Relaxed structures: Ga2AlAsSe3

In Ga2AlAsSe3, a fraction x of the Se atoms was replaced by S. Every composition used one cell of 7 atoms with 3 of these sites, and the atoms and the lattice relaxed.

Ga2AlAsSe3 (Cm), relaxed in MS2 (GPAW):
{"group": "Cm", "cell": {"a": 13.108, "b": 3.893, "c": 6.848, "beta": 98.95}, "sites": [["Al", "2a", 0.2294, 0, 0.7678], ["As", "2a", 0.4209, 0, 0.8185], ["Ga", "2a", 0.0003, 0, 0], ["Ga", "2a", 0.4938, 0, 0.5108], ["Se", "2a", 0.1816, 0, 0.079], ["Se", "2a", 0.1821, 0.5, 0.5521], ["Se", "2a", 0.4247, 0.5, 0.3131]]}

Ga2AlAsSe3 (Cm), relaxed in PBE0-1/3 (our DFT code):
{"group": "Cm", "cell": {"a": 13.078, "b": 3.883, "c": 6.832, "beta": 98.89}, "sites": [["Al", "2a", 0.2296, 0, 0.7683], ["As", "2a", 0.4213, 0, 0.8181], ["Ga", "2a", 0.494, 0, 0.5108], ["Ga", "2a", 0.4999, 0.5, 0.9993], ["Se", "2a", 0.1802, 0, 0.0774], ["Se", "2a", 0.1816, 0.5, 0.5532], ["Se", "2a", 0.4262, 0.5, 0.3143]]}

Ga2AlAsSe3 (Cm), relaxed in LDA (CP2K):
{"group": "Cm", "cell": {"a": 12.861, "b": 3.843, "c": 6.722, "beta": 99.28}, "sites": [["Al", "2a", 0.2291, 0, 0.7689], ["As", "2a", 0.4224, 0, 0.8191], ["Ga", "2a", 0.0015, 0, 0.0037], ["Ga", "2a", 0.493, 0, 0.5076], ["Se", "2a", 0.1833, 0.5, 0.5446], ["Se", "2a", 0.1851, 0, 0.0877], ["Se", "2a", 0.4184, 0.5, 0.3098]]}

Ga2AlAsSe2S (Cm), relaxed in PBEsol (our DFT code):
{"group": "Cm", "cell": {"a": 12.84, "b": 3.858, "c": 6.744, "beta": 98.67}, "sites": [["Al", "2a", 0.2279, 0, 0.7753], ["As", "2a", 0.4227, 0, 0.8226], ["Ga", "2a", 0.0046, 0, 0.0024], ["Ga", "2a", 0.4931, 0, 0.5088], ["S", "2a", 0.1793, 0, 0.0727], ["Se", "2a", 0.1843, 0.5, 0.5496], ["Se", "2a", 0.4209, 0.5, 0.3099]]}

Ga2AlAsSe2S (Cm), relaxed in r2SCAN (our DFT code):
{"group": "Cm", "cell": {"a": 12.934, "b": 3.878, "c": 6.789, "beta": 98.52}, "sites": [["Al", "2a", 0.2287, 0, 0.7749], ["As", "2a", 0.4223, 0, 0.8221], ["Ga", "2a", 0.0035, 0, 0.0002], ["Ga", "2a", 0.4934, 0, 0.5106], ["S", "2a", 0.1767, 0, 0.0664], ["Se", "2a", 0.1833, 0.5, 0.5548], ["Se", "2a", 0.4248, 0.5, 0.3123]]}

Ga2AlAsSe2S (Cm), relaxed in MS2 (GPAW):
{"group": "Cm", "cell": {"a": 12.956, "b": 3.879, "c": 6.807, "beta": 98.51}, "sites": [["Al", "2a", 0.2281, 0, 0.775], ["As", "2a", 0.4216, 0, 0.8214], ["Ga", "2a", 0.0032, 0, 0], ["Ga", "2a", 0.4936, 0, 0.5102], ["S", "2a", 0.178, 0, 0.0673], ["Se", "2a", 0.1836, 0.5, 0.5558], ["Se", "2a", 0.4247, 0.5, 0.3116]]}

Ga2AlAsSe2S (Cm), relaxed in PBE0-1/3 (our DFT code):
{"group": "Cm", "cell": {"a": 12.926, "b": 3.87, "c": 6.793, "beta": 98.33}, "sites": [["Al", "2a", 0.2285, 0, 0.7747], ["As", "2a", 0.422, 0, 0.8217], ["Ga", "2a", 0.0029, 0, 0.9996], ["Ga", "2a", 0.4939, 0, 0.5109], ["S", "2a", 0.1758, 0, 0.0643], ["Se", "2a", 0.1833, 0.5, 0.5564], ["Se", "2a", 0.4265, 0.5, 0.3137]]}

Ga2AlAsSe2S (Cm), relaxed in LDA (CP2K):
{"group": "Cm", "cell": {"a": 12.7, "b": 3.827, "c": 6.674, "beta": 98.91}, "sites": [["Al", "2a", 0.228, 0, 0.7762], ["As", "2a", 0.4232, 0, 0.8225], ["Ga", "2a", 0.0054, 0, 0.0038], ["Ga", "2a", 0.4922, 0, 0.5068], ["S", "2a", 0.1813, 0, 0.076], ["Se", "2a", 0.1846, 0.5, 0.5485], ["Se", "2a", 0.4182, 0.5, 0.3075]]}

Ga2AlAsSeS2 (Cm), relaxed in PBEsol (our DFT code):
{"group": "Cm", "cell": {"a": 12.884, "b": 3.766, "c": 6.624, "beta": 100.29}, "sites": [["Al", "2a", 0.2755, 0.5, 0.2378], ["As", "2a", 0.0811, 0.5, 0.1874], ["Ga", "2a", 0.0064, 0.5, 0.4973], ["Ga", "2a", 0.4976, 0.5, 0.9937], ["S", "2a", 0.0688, 0, 0.6895], ["S", "2a", 0.3241, 0, 0.4435], ["Se", "2a", 0.3136, 0.5, 0.9095]]}

Ga2AlAsSeS2 (Cm), relaxed in r2SCAN (our DFT code):
{"group": "Cm", "cell": {"a": 12.96, "b": 3.788, "c": 6.664, "beta": 100.15}, "sites": [["Al", "2a", 0.2746, 0.5, 0.2385], ["As", "2a", 0.0813, 0.5, 0.1877], ["Ga", "2a", 0.0062, 0.5, 0.4959], ["Ga", "2a", 0.4988, 0.5, 0.9957], ["S", "2a", 0.0654, 0, 0.687], ["S", "2a", 0.3248, 0, 0.4383], ["Se", "2a", 0.3161, 0.5, 0.9157]]}

Ga2AlAsSeS2 (Cm), relaxed in PBE0-1/3 (our DFT code):
{"group": "Cm", "cell": {"a": 12.958, "b": 3.78, "c": 6.669, "beta": 100.09}, "sites": [["Al", "2a", 0.2747, 0.5, 0.2383], ["As", "2a", 0.0816, 0.5, 0.1882], ["Ga", "2a", 0.0059, 0.5, 0.4957], ["Ga", "2a", 0.4992, 0.5, 0.9962], ["S", "2a", 0.0638, 0, 0.6862], ["S", "2a", 0.3251, 0, 0.4365], ["Se", "2a", 0.3169, 0.5, 0.9174]]}

Ga2AlAsS3 (Cm), relaxed in HSE06 (our DFT code):
{"group": "Cm", "cell": {"a": 12.848, "b": 3.777, "c": 6.658, "beta": 99.14}, "sites": [["Al", "2a", 0.276, 0.5, 0.2327], ["As", "2a", 0.0813, 0.5, 0.184], ["Ga", "2a", 0.005, 0.5, 0.4946], ["Ga", "2a", 0.4968, 0.5, 0.996], ["S", "2a", 0.0632, 0, 0.6851], ["S", "2a", 0.3224, 0.5, 0.9322], ["S", "2a", 0.3226, 0, 0.4341]]}

Ga2AlAsS3 (Cm), relaxed in PBEsol (our DFT code):
{"group": "Cm", "cell": {"a": 12.738, "b": 3.751, "c": 6.589, "beta": 99.41}, "sites": [["Al", "2a", 0.2765, 0.5, 0.2322], ["As", "2a", 0.0806, 0.5, 0.1833], ["Ga", "2a", 0.0057, 0.5, 0.4964], ["Ga", "2a", 0.4952, 0.5, 0.9935], ["S", "2a", 0.068, 0, 0.6884], ["S", "2a", 0.3192, 0.5, 0.9242], ["S", "2a", 0.3219, 0, 0.4408]]}

Ga2AlAsS3 (Cm), relaxed in MS2 (GPAW):
{"group": "Cm", "cell": {"a": 12.835, "b": 3.775, "c": 6.656, "beta": 99.26}, "sites": [["Al", "2a", 0.276, 0.5, 0.2326], ["As", "2a", 0.0813, 0.5, 0.1837], ["Ga", "2a", 0.0057, 0.5, 0.4947], ["Ga", "2a", 0.4963, 0.5, 0.9959], ["S", "2a", 0.0659, 0, 0.6871], ["S", "2a", 0.3199, 0.5, 0.9296], ["S", "2a", 0.322, 0, 0.435]]}

Ga2AlAsS3 (Cm), relaxed in PBE0-1/3 (our DFT code):
{"group": "Cm", "cell": {"a": 12.804, "b": 3.765, "c": 6.634, "beta": 99.2}, "sites": [["Al", "2a", 0.2758, 0.5, 0.2325], ["As", "2a", 0.081, 0.5, 0.1841], ["Ga", "2a", 0.0052, 0.5, 0.495], ["Ga", "2a", 0.4968, 0.5, 0.9958], ["S", "2a", 0.0632, 0, 0.6852], ["S", "2a", 0.3223, 0.5, 0.9319], ["S", "2a", 0.3229, 0, 0.4341]]}

Ga2AlAsS3 (Cm), relaxed in LDA (CP2K):
{"group": "Cm", "cell": {"a": 12.576, "b": 3.716, "c": 6.513, "beta": 99.73}, "sites": [["Al", "2a", 0.2765, 0.5, 0.2309], ["As", "2a", 0.0802, 0.5, 0.1834], ["Ga", "2a", 0.0067, 0.5, 0.4987], ["Ga", "2a", 0.4941, 0.5, 0.9918], ["S", "2a", 0.0714, 0, 0.6914], ["S", "2a", 0.3166, 0.5, 0.9199], ["S", "2a", 0.3216, 0, 0.4426]]}
